Relaxed structures: P4/nmm TaMoN(001) on I-4 ZnGa2Te4(001)

8 cells of TaMoN(001) on 2 of ZnGa2Te4(001), with [100] along [100]; the film is strained by −2.7% and −2.7% in the plane and +2.0% along its normal. The learned potential PET-MAD placed the film on the substrate, for up to three pairs of terminations. DFT then relaxed up to 6 Å on each side of the interface, with the rest of the substrate held and the rest of the film rigid, and the same atoms of each slab alone.

The interface (16 Ga, 32 Mo, 32 N, 32 Ta, 32 Te and 8 Zn atoms), relaxed in r2SCAN+rVV10:
152
Lattice="5.9775 0 0 0 11.9549 0 0 0 53.76" pbc="T T F"
Ga 2.895 11.887 7.187
Te 1.328 1.666 8.963
Te 4.006 4.975 9.028
Te 1.985 6.967 9.026
Te 4.63 10.312 8.954
Ga 5.97 0.007 10.499
Zn 2.878 2.99 10.601
Ga 0.003 5.982 10.619
Zn 3.096 8.971 10.593
Te 4.394 1.435 12.107
Te 1.575 10.527 12.1
Te 1.542 4.595 12.229
Te 4.434 7.367 12.222
Ga 0 2.989 13.568
Ga 0 8.966 13.568
Te 1.596 1.409 14.946
Te 4.381 4.569 14.946
Te 1.596 7.386 14.946
Te 4.381 10.546 14.946
Zn 0 0 16.523
Ga 2.989 2.989 16.523
Zn 0 5.978 16.523
Ga 2.989 8.966 16.523
Te 4.569 1.596 18.101
Te 1.409 4.381 18.101
Te 4.569 7.574 18.101
Te 1.409 10.359 18.101
Ga 2.989 0 19.479
Ga 2.989 5.978 19.479
Te 1.393 1.58 20.857
Te 4.585 4.397 20.857
Te 1.393 7.558 20.857
Te 4.585 10.375 20.857
Ga 0 0 22.435
Zn 2.989 2.989 22.435
Ga 0 5.978 22.435
Zn 2.989 8.966 22.435
Te 4.397 1.393 24.012
Te 1.58 4.585 24.012
Te 4.397 7.37 24.012
Te 1.58 10.562 24.012
Ga 0 2.989 25.39
Ga 0 8.966 25.39
Te 1.587 1.357 26.728
Te 1.672 7.405 26.724
Te 4.346 4.537 26.808
Te 4.365 10.542 26.755
Zn 0.059 6.026 28.232
Ga 2.985 2.826 28.378
Ga 2.932 9.036 28.39
Zn 5.962 11.924 28.35
Te 1.415 4.417 29.845
Te 4.637 7.644 29.849
Te 4.554 1.485 29.914
Te 1.47 10.485 29.921
Ga 3.955 5.102 30.41
N 0.018 0.03 32.662
N 3.008 0.031 32.699
N 0.023 3.013 32.701
N 2.996 3.012 32.689
N 0.03 6.021 32.683
N 2.997 6.019 32.669
N 0.02 9 32.703
N 3.013 8.999 32.672
Ta 4.496 1.528 32.877
Ta 1.502 4.502 32.91
Ta 4.51 7.518 32.906
Ta 1.519 10.49 32.875
Ta 1.511 1.521 33.015
Ta 4.51 4.508 32.965
Ta 1.514 7.508 33.019
Ta 4.504 10.499 33.01
Mo 0.018 0.029 34.865
Mo 3.009 0.029 34.878
Mo 0.017 3.02 34.885
Mo 3.011 3.02 34.878
Mo 0.018 6.009 34.876
Mo 3.014 6.006 34.866
Mo 0.019 9.001 34.881
Mo 3.009 9 34.87
Mo 1.514 1.525 36.409
Mo 4.503 1.524 36.419
Mo 1.516 4.516 36.417
Mo 4.503 4.515 36.415
Mo 1.516 7.504 36.409
Mo 4.502 7.502 36.418
Mo 1.514 10.493 36.419
Mo 4.503 10.492 36.414
Ta 0.021 0.031 38.284
Ta 3.01 0.031 38.284
Ta 0.021 3.02 38.284
Ta 3.01 3.02 38.284
Ta 0.021 6.009 38.284
Ta 3.01 6.009 38.284
Ta 0.021 8.998 38.284
Ta 3.01 8.998 38.284
N 1.516 1.526 38.639
N 4.504 1.526 38.639
N 1.516 4.515 38.639
N 4.504 4.515 38.639
N 1.516 7.503 38.639
N 4.504 7.503 38.639
N 1.516 10.492 38.639
N 4.504 10.492 38.639
N 0.021 0.032 40.577
N 3.01 0.032 40.577
N 0.021 3.021 40.577
N 3.01 3.021 40.577
N 0.021 6.009 40.577
N 3.01 6.009 40.577
N 0.021 8.998 40.577
N 3.01 8.998 40.577
Ta 1.515 1.526 40.93
Ta 4.504 1.526 40.93
Ta 1.515 4.515 40.93
Ta 4.504 4.515 40.93
Ta 1.515 7.503 40.93
Ta 4.504 7.503 40.93
Ta 1.515 10.492 40.93
Ta 4.504 10.492 40.93
Mo 0.017 0.03 42.776
Mo 3.006 0.03 42.776
Mo 0.017 3.019 42.776
Mo 3.006 3.019 42.776
Mo 0.017 6.008 42.776
Mo 3.006 6.008 42.776
Mo 0.017 8.996 42.776
Mo 3.006 8.996 42.776
Mo 1.512 1.524 44.313
Mo 4.5 1.524 44.313
Mo 1.512 4.513 44.313
Mo 4.5 4.513 44.313
Mo 1.512 7.502 44.313
Mo 4.5 7.502 44.313
Mo 1.512 10.491 44.313
Mo 4.5 10.491 44.313
Ta 0.02 0.028 46.189
Ta 3.009 0.028 46.189
Ta 0.02 3.017 46.189
Ta 3.009 3.017 46.189
Ta 0.02 6.005 46.189
Ta 3.009 6.005 46.189
Ta 0.02 8.994 46.189
Ta 3.009 8.994 46.189
N 1.514 1.521 46.559
N 4.503 1.521 46.559
N 1.514 4.51 46.559
N 4.503 4.51 46.559
N 1.514 7.499 46.559
N 4.503 7.499 46.559
N 1.514 10.488 46.559
N 4.503 10.488 46.559

The slab of I-4 ZnGa2Te4(001) alone (16 Ga, 32 Te and 8 Zn atoms), relaxed in r2SCAN+rVV10:
56
Lattice="5.9775 0 0 0 11.9549 0 0 0 35.84" pbc="T T F"
Ga 2.895 11.887 6.522
Te 1.328 1.666 8.298
Te 4.63 10.312 8.289
Te 4.006 4.975 8.364
Te 1.985 6.967 8.361
Ga 5.97 0.007 9.834
Zn 2.878 2.99 9.936
Zn 3.096 8.971 9.928
Ga 0.003 5.982 9.954
Te 4.394 1.435 11.442
Te 1.575 10.527 11.435
Te 1.542 4.595 11.565
Te 4.434 7.367 11.557
Ga 0 2.989 12.903
Ga 0 8.966 12.903
Te 1.596 1.409 14.281
Te 4.381 4.569 14.281
Te 1.596 7.386 14.281
Te 4.381 10.546 14.281
Zn 0 0 15.859
Ga 2.989 2.989 15.859
Zn 0 5.978 15.859
Ga 2.989 8.966 15.859
Te 4.569 1.596 17.436
Te 1.409 4.381 17.436
Te 4.569 7.574 17.436
Te 1.409 10.359 17.436
Ga 2.989 0 18.814
Ga 2.989 5.978 18.814
Te 1.393 1.58 20.193
Te 4.585 4.397 20.193
Te 1.393 7.558 20.193
Te 4.585 10.375 20.193
Ga 0 0 21.77
Zn 2.989 2.989 21.77
Ga 0 5.978 21.77
Zn 2.989 8.966 21.77
Te 4.397 1.393 23.347
Te 1.58 4.585 23.347
Te 4.397 7.37 23.347
Te 1.58 10.562 23.347
Ga 0 2.989 24.726
Ga 0 8.966 24.726
Te 4.396 10.614 26.049
Te 1.585 1.346 26.052
Te 4.297 4.573 26.059
Te 1.683 7.383 26.055
Zn 0.005 5.978 27.543
Ga 2.906 9.174 27.647
Ga 3.075 2.78 27.654
Zn 5.977 0.003 27.786
Ga 2.999 5.978 28.939
Te 1.217 4.174 29.191
Te 4.775 7.791 29.184
Te 4.646 1.666 29.325
Te 1.327 10.282 29.319

The strained slab of P4/nmm TaMoN(001) alone (32 Mo, 32 N and 32 Ta atoms), relaxed in r2SCAN+rVV10:
96
Lattice="5.9775 0 0 0 11.9549 0 0 0 28" pbc="T T F"
N 0.022 0.035 6.994
N 3.011 0.035 6.994
N 0.022 3.024 6.994
N 3.011 3.024 6.994
N 0.022 6.013 6.994
N 3.011 6.013 6.994
N 0.022 9.002 6.994
N 3.011 9.002 6.994
Ta 1.517 1.53 7.396
Ta 4.505 1.53 7.396
Ta 1.517 4.518 7.396
Ta 4.505 4.518 7.396
Ta 1.517 7.507 7.396
Ta 4.505 7.507 7.396
Ta 1.517 10.496 7.396
Ta 4.505 10.496 7.396
Mo 0.022 0.036 9.234
Mo 3.011 0.036 9.234
Mo 0.022 3.024 9.234
Mo 3.011 3.024 9.234
Mo 0.022 6.013 9.234
Mo 3.011 6.013 9.234
Mo 0.022 9.002 9.234
Mo 3.011 9.002 9.234
Mo 1.517 1.53 10.817
Mo 4.505 1.53 10.817
Mo 1.517 4.519 10.817
Mo 4.505 4.519 10.817
Mo 1.517 7.508 10.817
Mo 4.505 7.508 10.817
Mo 1.517 10.496 10.817
Mo 4.505 10.496 10.817
Ta 0.022 0.036 12.677
Ta 3.01 0.036 12.677
Ta 0.022 3.024 12.677
Ta 3.01 3.024 12.677
Ta 0.022 6.013 12.677
Ta 3.01 6.013 12.677
Ta 0.022 9.002 12.677
Ta 3.01 9.002 12.677
N 1.516 1.53 13.031
N 4.505 1.53 13.031
N 1.516 4.519 13.031
N 4.505 4.519 13.031
N 1.516 7.508 13.031
N 4.505 7.508 13.031
N 1.516 10.496 13.031
N 4.505 10.496 13.031
N 0.022 0.036 14.97
N 3.011 0.036 14.97
N 0.022 3.025 14.97
N 3.011 3.025 14.97
N 0.022 6.013 14.97
N 3.011 6.013 14.97
N 0.022 9.002 14.97
N 3.011 9.002 14.97
Ta 1.516 1.53 15.322
Ta 4.505 1.53 15.322
Ta 1.516 4.519 15.322
Ta 4.505 4.519 15.322
Ta 1.516 7.508 15.322
Ta 4.505 7.508 15.322
Ta 1.516 10.496 15.322
Ta 4.505 10.496 15.322
Mo 0.018 0.034 17.169
Mo 3.007 0.034 17.169
Mo 0.018 3.023 17.169
Mo 3.007 3.023 17.169
Mo 0.018 6.012 17.169
Mo 3.007 6.012 17.169
Mo 0.018 9.001 17.169
Mo 3.007 9.001 17.169
Mo 1.512 1.529 18.706
Mo 4.501 1.529 18.706
Mo 1.512 4.517 18.706
Mo 4.501 4.517 18.706
Mo 1.512 7.506 18.706
Mo 4.501 7.506 18.706
Mo 1.512 10.495 18.706
Mo 4.501 10.495 18.706
Ta 0.021 0.032 20.582
Ta 3.009 0.032 20.582
Ta 0.021 3.021 20.582
Ta 3.009 3.021 20.582
Ta 0.021 6.01 20.582
Ta 3.009 6.01 20.582
Ta 0.021 8.998 20.582
Ta 3.009 8.998 20.582
N 1.514 1.526 20.952
N 4.503 1.526 20.952
N 1.514 4.514 20.952
N 4.503 4.514 20.952
N 1.514 7.503 20.952
N 4.503 7.503 20.952
N 1.514 10.492 20.952
N 4.503 10.492 20.952
